Relaxed crystal structures

Ga2S3 (R3m), relaxed in r2SCAN:
{"group": "R3m", "cell": {"a": 3.608, "c": 27.614}, "sites": [["Ga", "3a", 0, 0, 0.7055], ["Ga", "3a", 0, 0, 0.5069], ["S", "3a", 0, 0, 0.0022], ["S", "3a", 0, 0, 0.7855], ["S", "3a", 0, 0, 0.2151]]}

Ga2S3 (Cmc21), relaxed in r2SCAN:
{"group": "Cmc2_1", "cell": {"a": 3.641, "b": 19.179, "c": 5.952}, "sites": [["Ga", "4a", 0, 0.6707, 0.265], ["Ga", "4a", 0, 0.1227, 0.8205], ["S", "4a", 0, 0.2262, 0.02], ["S", "4a", 0, 0.5724, -0.0154], ["S", "4a", 0, 0.1123, 0.4468]]}

CdGa2S4 (P-3m1), relaxed in r2SCAN:
{"group": "P-3m1", "cell": {"a": 3.77, "c": 12.635}, "sites": [["Cd", "1b", 0, 0, 0.5], ["Ga", "2d", "1/3", "2/3", 0.2104], ["S", "2d", "1/3", "2/3", 0.3832], ["S", "2d", "1/3", "2/3", 0.8655]]}
